Relaxed surfaces of N2ZnMg2 (P63/mmc)

Miller indices refer to the conventional cell with roughly a = 3.5 Å, c = 12.0 Å. A slab's termination, or an adsorbate's site, needn't be the most stable one. Unless it was free, the lattice is the bulk crystal's, which may come from another functional.

A (0001) slab (4 Mg, 4 N and 2 Zn atoms), relaxed in r2SCAN with the first 4 atoms held:
10
Lattice="3.372 0 0 -1.686 2.9203 0 0 0 24.5576" pbc="T T F"
N 0 0 10.244
Mg 0 1.947 11.23
Zn 0 0 13.327
N 0 1.947 13.327
Zn 0 0 6.896
N 1.686 0.973 7.149
Mg 1.686 0.973 9.22
Mg 0 1.947 15.402
N 0 0 16.469
Mg 1.686 0.973 17.399
